Relaxed surfaces of Zn7GeH8S8Cl8 (P1)

Miller indices refer to the conventional cell with roughly a = 8.6 Å, b = 9.7 Å, c = 10.3 Å, alpha = 118.2°, beta = 112.6°, gamma = 90.8°. A slab's termination, or an adsorbate's site, needn't be the most stable one. Unless it was free, the lattice is the bulk crystal's, which may come from another functional.

A (110) slab (24 Cl, 3 Ge, 24 H, 24 S and 21 Zn atoms), relaxed in r2SCAN with the first 39 atoms held:
96
Lattice="10.2357 0 0 1.2826 13.054 0 0 0 29.3139" pbc="T T F"
Cl 4.181 4.457 11.689
Cl 9.44 8.42 12.072
Cl 4.861 11.61 12.14
Cl 9.046 1.921 12.193
H 5.362 2.28 12.625
H 10.818 5.977 12.707
H 5.644 9.221 12.796
Cl 1.493 11.548 13.331
H 1.828 2.001 13.383
S 1.046 5.073 13.592
S 5.981 8.213 13.624
S 5.626 1.495 13.685
Ge 3.278 6.101 13.68
Zn 8.18 8.819 13.969
Zn 3.582 12.287 13.981
Zn 7.764 2.216 14.093
Cl 8.239 11.098 14.406
S 2.012 1.464 14.606
Cl 7.757 4.487 14.621
Zn 4.085 2.415 15.118
Zn 10.304 11.885 15.086
Zn 9.714 5.571 15.238
Cl 2.631 8.104 15.197
Zn 4.729 9.024 15.416
H 5.153 4.98 15.531
H 5.786 11.569 15.468
S 3.839 4.682 15.589
H 9.951 1.372 15.659
H 10.326 8.253 15.676
S 8.666 0.993 15.839
S 9.093 7.717 15.772
S 4.523 11.272 15.834
Cl 11.088 10.601 16.791
Cl 4.829 1.51 17.174
Cl 10.485 4.7 17.242
Cl 5.718 8.065 17.295
H 2.033 8.425 17.726
H 7.489 12.122 17.809
H 1.033 2.312 17.898
Cl 2.782 1.981 7.029
Cl 3.67 8.984 7.42
H 9.09 2.71 7.536
H 9.951 9.514 7.538
H 5.095 13.014 7.709
Cl 4.902 5.472 8.378
S 9.456 1.861 8.511
S 10.145 8.58 8.484
S 5.569 12.059 8.558
Ge 7.77 12.963 8.558
Zn 1.483 2.474 8.717
H 5.914 8.861 8.769
Zn 2.154 9.121 8.984
Cl 1.347 4.828 9.078
Zn 6.532 6.283 9.639
Cl 2.018 11.397 9.674
Cl 6.071 1.912 9.873
H 9.156 5.45 9.938
Zn 3.233 5.698 10.001
S 6.474 8.516 9.955
Zn 8.676 9.39 10.063
Zn 8.231 2.791 10.214
Zn 3.97 12.488 10.206
H 9.736 11.965 10.35
S 8.424 11.683 10.502
H 3.415 2.046 10.671
S 8.104 5.06 10.688
S 2.151 1.593 10.76
S 2.688 7.776 10.848
H 3.959 8.21 10.961
Cl 7.038 4.656 18.385
H 8.333 8.035 18.506
S 1.348 1.302 18.736
S 7.926 11.229 18.714
S 2.271 7.617 18.778
Ge 10.091 12.247 18.868
Zn 9.098 5.341 19.047
Zn 3.622 1.877 19.153
Zn 4.442 8.403 19.247
Cl 3.655 4.141 19.523
Cl 4.386 10.67 19.618
S 8.762 7.55 19.69
Zn 10.735 8.67 19.702
Zn 10.089 2.205 20.219
Zn 5.72 4.981 20.336
H 1.882 10.921 20.327
H 1.162 4.541 20.397
Zn 6.417 11.603 20.535
S 10.816 10.721 20.638
Cl 8.402 0.901 20.794
S 10.153 4.341 20.887
S 4.35 0.681 20.965
S 5.109 7.111 21.004
H 5.482 1.38 21.198
H 6.304 7.682 21.247
Cl 6.674 3.745 21.851
Cl 7.27 10.286 22.039

A (110) slab (24 Cl, 3 Ge, 24 H, 24 S and 21 Zn atoms), relaxed in r2SCAN with the first 39 atoms held:
96
Lattice="10.2357 0 0 1.2826 13.054 0 0 0 29.1773" pbc="T T F"
Cl 11.088 10.601 11.621
Cl 4.829 1.51 12.004
Cl 10.485 4.7 12.072
Cl 5.718 8.065 12.124
H 2.033 8.425 12.556
H 7.489 12.122 12.639
H 1.033 2.312 12.727
Cl 7.118 4.639 13.263
H 8.735 8.145 13.315
S 7.953 11.218 13.524
S 1.37 1.303 13.556
S 2.298 7.639 13.617
Ge 10.185 12.246 13.611
Zn 3.569 1.91 13.9
Zn 9.206 5.378 13.913
Zn 4.436 8.36 14.024
Cl 3.627 4.188 14.338
S 8.919 7.609 14.538
Cl 4.428 10.632 14.552
Zn 5.693 4.976 15.018
Zn 10.992 8.559 15.049
Cl 8.256 1.194 15.129
Zn 6.386 11.716 15.17
Zn 10.353 2.114 15.348
H 1.175 4.659 15.4
S 10.746 10.827 15.521
H 1.824 11.125 15.463
H 5.715 1.344 15.608
H 6.622 7.516 15.59
S 4.482 0.808 15.704
S 10.147 4.362 15.765
S 5.337 7.138 15.771
Cl 6.477 3.691 16.722
Cl 1.5 7.654 17.105
Cl 1.106 1.155 17.226
Cl 7.157 10.845 17.174
H 7.657 1.515 17.658
H 2.878 5.212 17.74
H 7.94 8.456 17.829
Cl 9.305 2.399 7.181
Cl 4.936 11.656 7.173
H 5.484 2.67 7.466
H 0.655 5.406 7.465
H 5.653 9.731 7.854
Cl 1.442 11.584 8.213
S 5.707 1.717 8.386
H 1.648 1.968 8.413
S 5.939 8.504 8.427
S 1.105 4.904 8.626
Ge 3.264 5.933 8.575
Zn 7.904 2.313 8.85
Zn 3.611 12.241 8.829
Zn 7.837 9.102 9.437
Cl 8.194 11.297 9.405
Cl 7.66 4.651 9.542
S 2.039 1.4 9.57
Zn 4.117 2.365 9.923
Cl 2.649 7.882 9.863
Zn 10.374 12.039 9.988
Zn 9.647 5.564 10.097
Zn 4.65 9.047 10.288
H 5.169 4.969 10.424
S 3.857 4.662 10.502
H 10.33 8.416 10.514
H 9.933 1.491 10.613
S 8.64 1.115 10.73
S 9.158 7.767 10.651
H 5.506 11.562 10.722
S 4.215 11.201 10.86
H 4.252 1.064 18.296
Cl 3.688 10.677 18.303
S 7.916 0.56 18.563
S 3.234 4.221 18.585
S 8.215 7.406 18.628
Ge 5.551 5.124 18.902
Zn 10.439 8.067 19.033
Zn 5.737 11.414 18.994
Zn 10.019 1.172 19.144
Cl 10.451 10.29 19.416
S 4.284 0.579 19.553
Cl 9.955 3.535 19.795
Zn 1.487 4.9 19.862
Zn 6.456 1.19 20.236
Zn 6.76 8.276 20.177
Zn 2.333 10.962 20.227
H 2.022 0.457 20.556
S 5.963 3.508 20.592
H 7.876 10.745 20.651
S 0.763 0.099 20.896
H 7.187 3.997 20.862
S 0.963 6.833 20.852
Cl 5.249 6.826 20.895
S 6.604 10.371 20.906
H 2.148 7.496 20.968
Cl 3.132 9.531 21.673
Cl 7.142 0.31 22.102

A (1-11) slab (24 Cl, 3 Ge, 24 H, 24 S and 21 Zn atoms), relaxed in r2SCAN with the first 37 atoms held:
96
Lattice="10.2667 0 0 -1.2358 12.8926 0 0 0 29.054" pbc="T T F"
H 3.193 6.957 11.541
Cl 9.174 9.645 11.652
Cl -0.224 3.146 11.767
S 4.263 6.173 11.784
Cl 3.851 12.165 12.12
S 6.067 2.681 13.183
S 5.765 9.274 13.213
H 4.564 9.882 13.187
Cl -0.017 12.775 13.261
H 4.792 3.067 13.389
S 0.801 6.264 13.514
H -0.501 6.607 13.553
Zn -0.153 10.515 13.577
Zn 0.425 3.989 13.829
Zn 5.013 7.174 13.758
Cl 1.988 9.778 13.784
Zn 5.726 0.506 13.954
Cl 7.051 6.146 14.383
Cl 2.43 3.019 14.469
Cl 6.61 12.668 14.582
Zn 7.035 3.891 14.892
Zn 6.654 10.396 15.004
Zn 2.188 0.791 15.149
S 9.173 3.166 15.343
S 8.838 9.706 15.334
Ge 1.376 7.685 15.436
S 3.587 6.647 15.522
S 4.308 0.047 15.699
H 9.198 10.697 16.18
H 9.44 4.059 16.316
H 4.618 1.162 16.391
H 4.077 7.567 16.378
H 10.036 0.906 16.691
Cl 5.751 3.593 16.802
S 0.84 0.122 16.934
Cl 5.383 9.987 16.917
Cl 0.428 6.114 17.27
Cl 8.423 5.558 6.96
S 9.386 9.096 7.935
H 9.056 3.39 7.96
S -0.044 2.706 8.058
H 8.133 9.52 8.18
Cl 4.529 6.43 8.348
H 3.947 0.188 8.534
S 4.021 12.765 8.496
Zn 8.99 6.878 8.601
Cl 6.398 3.505 9.206
Zn 9.758 1.065 9.505
Cl 0.857 6.172 9.523
Cl 0.028 12.511 9.482
Cl 5.751 9.653 9.625
Zn 4.447 4.675 9.742
Zn 0.058 10.143 9.732
Zn 0.803 3.967 9.817
Zn 3.873 10.989 9.958
S 2.938 3.011 10.114
Zn 5.651 7.423 10.16
S 2.222 9.45 10.177
Ge 5.738 1.432 10.404
S 7.922 0.214 10.483
S 7.705 6.496 10.516
H 8.177 7.524 11.249
H 2.942 3.092 11.459
H 2.109 9.612 11.525
H 8.254 0.519 11.754
S 1.586 9.5 18.111
S 2.521 3.237 18.175
H 1.327 3.855 18.162
Cl 7.189 6.638 18.203
H 0.291 9.851 18.239
S 7.703 0.217 18.673
H 6.403 0.553 18.805
Zn 6.638 4.555 18.797
Zn 1.746 1.202 18.856
Cl 8.794 3.501 19.017
Zn 1.214 7.413 19.113
Zn 6.105 10.822 19.059
Cl 3.758 0.096 19.253
Cl 3.333 6.587 19.409
Cl 8.121 9.85 19.394
Zn 2.323 10.744 19.99
Zn 3.235 4.325 20.146
Zn 7.905 7.618 20.308
Ge 8.37 1.675 20.539
S 4.495 10.043 20.464
S 0.332 0.85 20.648
S 5.471 3.854 20.583
S -0.17 7.122 20.871
H 5.811 5.039 21.246
H 0.781 1.987 21.277
H 5.374 7.525 21.303
H 0.092 8.361 21.367
H 4.717 10.878 21.492
Cl 0.959 10.595 21.677
Cl 1.796 3.939 21.759
S 6.471 7.046 21.912

A (100) slab (32 Cl, 4 Ge, 32 H, 32 S and 28 Zn atoms), relaxed in r2SCAN with the first 52 atoms held:
128
Lattice="10.2357 0 0 -1.013 17.1782 0 0 0 29.448" pbc="T T F"
Cl 8.792 7.474 11.206
Cl 3.168 16.063 11.206
S 6.623 3.333 11.776
Zn 2.14 4.243 11.809
S 0.999 11.922 11.776
Zn 6.751 12.832 11.809
S 3.041 2.222 12.488
S 7.653 10.811 12.488
H 4.326 2.634 12.568
H 8.938 11.223 12.568
Zn 8.696 3.794 12.752
Zn 3.072 12.383 12.752
H 5.193 8.092 12.929
H -0.431 16.681 12.929
S 5.658 6.839 13.104
S 0.033 15.428 13.104
Cl 2.132 5.757 13.583
Cl 6.744 14.346 13.583
Ge 7.89 7.614 13.785
Ge 2.265 16.203 13.785
Cl 9.44 1.845 13.869
Cl 3.816 10.434 13.869
S 8.45 5.339 14.478
S 2.826 13.928 14.478
H 9.764 5.612 14.608
H 4.14 14.201 14.608
Zn 4.09 6.262 14.724
Zn 8.701 14.851 14.724
H 5.644 2.06 14.927
H 0.02 10.649 14.927
S 5.981 0.757 14.994
S 0.357 9.346 14.994
Zn 8.18 1.04 15.632
Zn 2.556 9.629 15.632
Cl 4.861 4.371 15.819
Cl -0.763 12.96 15.819
Cl 7.243 8.324 16.195
Cl 1.618 16.913 16.195
S 3.469 7.671 16.428
S 8.08 16.26 16.428
Cl 1.493 3.614 16.74
H 4.702 8.16 16.669
Cl 6.105 12.203 16.74
H -0.923 16.749 16.669
Zn 4.729 0.344 16.918
Zn 9.34 8.933 16.918
Cl 8.239 2.613 17.337
Cl 2.614 11.202 17.337
Zn 3.582 3.822 17.702
Zn 8.193 12.412 17.702
Cl 0.093 7.047 17.859
Cl 4.705 15.636 17.859
S 8.22 16.131 7.294
S 3.693 7.534 7.374
H 8.998 0.29 7.595
H 3.607 8.856 7.604
Cl 4.974 14.594 7.862
Cl 8.386 2.198 8.272
Cl 0.271 6.199 8.319
Cl 2.798 11.22 8.333
Zn -0.103 16.023 8.426
Zn 5.58 7.197 8.572
S 6.804 5.419 8.71
Zn 3.393 13.344 8.833
H 7.991 6.035 8.862
Cl 4.85 1.662 8.964
Cl 9.464 10.351 9.003
S 1.227 14.278 8.985
Zn 6.822 15.492 9.043
Zn 2.188 6.897 9.061
Cl 5.958 9.284 9.596
Cl 1.317 0.653 9.685
Zn 7.009 1.881 9.962
Zn 1.284 10.414 9.997
Cl 7.936 13.659 10.032
H 1.67 15.018 10.033
Cl 3.422 5.174 10.169
H -0.224 4.9 10.358
Zn 3.449 1.036 10.568
Zn 8.031 9.48 10.574
H 3.41 8.852 10.701
S 2.124 8.469 10.822
S 6.431 16.876 10.824
H 6.581 4.407 10.927
S 4.535 12.941 11.043
H 7.746 17.128 10.965
S 0.032 3.789 11.087
H 0.787 13.043 11.056
H 4.473 14.265 11.328
H 0.364 11.118 18.043
Zn 0.032 2.936 18.408
Zn 4.644 11.738 18.41
H 0.785 15.444 18.358
S 9.443 10.58 18.495
S 4.415 1.864 18.593
H 5.693 2.275 18.692
H 6.575 7.372 18.696
S 1.257 14.241 18.735
S 6.852 6.064 18.801
H 3.186 6.383 18.847
H 7.599 14.851 19.059
Cl 0.797 0.9 19.165
H 2.498 9.503 19.171
Cl 5.435 9.662 19.27
S 3.299 5.219 19.511
Zn 8.974 6.247 19.585
S 7.864 13.647 19.605
Zn 3.291 14.993 19.626
S 9.935 4.287 20.281
H 0.979 4.731 20.263
S 2.218 8.816 20.296
S 4.146 12.879 20.291
Zn 5.397 5.508 20.52
H 5.417 13.247 20.55
Zn -0.238 14.063 20.474
Zn 0.152 9.87 20.658
H 7.479 0.92 21.182
Cl 9.015 8.123 21.161
S 7.1 16.91 21.184
Cl 3.24 16.396 21.293
Ge 4.261 9.586 21.429
Ge 10.133 0.653 21.618
Cl 6.219 3.84 21.648
Cl 0.172 11.9 21.64
H 1.12 16.008 21.914
S 4.776 7.346 22.009
S -0.185 15.652 22.122
H 5.957 7.661 22.57

A (001) slab (16 Cl, 2 Ge, 16 H, 16 S and 14 Zn atoms), relaxed in r2SCAN with the first 30 atoms held:
64
Lattice="8.6523 0 0 -0.1244 9.7479 0 0 0 29.8708" pbc="T T F"
Cl 7.115 3.749 11.685
Zn 0.35 5.078 11.814
Cl 2.203 3.688 11.949
Cl 2.723 8.549 11.952
Zn 4.67 0.216 12.073
Cl 6.473 8.658 12.212
H 5.225 5.136 13.349
S 0.28 6.371 13.718
S 4.485 1.568 13.942
Zn 2.369 2.511 13.933
Cl 0.547 1.134 14.017
Zn 6.854 7.292 14.05
S 4.926 6.017 14.324
H 0.129 5.355 14.591
H 4.153 0.593 14.818
H 2.321 7.683 15.053
Cl 2.16 3.94 15.689
Cl 7.12 8.597 15.946
S 2.59 8.62 15.984
Zn 0.526 9.711 16.004
Ge 4.849 4.277 16.06
Cl 7.415 3.991 16.318
H 5.634 0.494 17.149
H 0.712 5.395 17.36
S 4.752 6.016 17.775
Zn 2.769 7.235 17.858
S 0.66 1.208 17.953
S 5.276 1.478 17.997
Zn 7.391 2.461 18.036
S 0.678 6.382 18.275
H 6.369 2.809 7.092
Cl 2.71 3.943 7.691
S 6.728 3.722 8.012
Cl 3.015 8.746 8.219
Ge 8.508 8.603 8.288
Cl 6.334 8.255 8.529
Zn 4.599 4.33 8.655
H 0.906 5.615 8.944
H 4.517 0.705 9.276
Zn 6.983 2.211 9.798
S 0.166 0.781 9.883
S 0.7 6.511 9.935
Zn 2.952 7.364 9.931
S 4.783 1.613 10.246
S 4.675 5.903 10.334
H 8.277 0.102 10.917
H 3.932 5.127 11.149
H 0.138 0.196 18.68
H 4.431 5.14 18.747
Cl 3.086 8.617 19.735
Zn 5.164 0.173 19.903
Cl 6.891 8.58 19.889
Cl 7.38 3.684 20.038
Zn 0.539 5.106 20.183
Cl 2.373 3.56 20.275
Zn 2.45 1.558 21.388
S 4.671 1.355 21.834
S 0.64 6.466 22.048
Zn 7.928 8.366 21.982
S 0.569 0.735 22.3
H 4.703 0.238 22.597
H 8.413 5.788 22.807
H 1.168 0.301 23.423
Cl 6.382 8.358 23.531
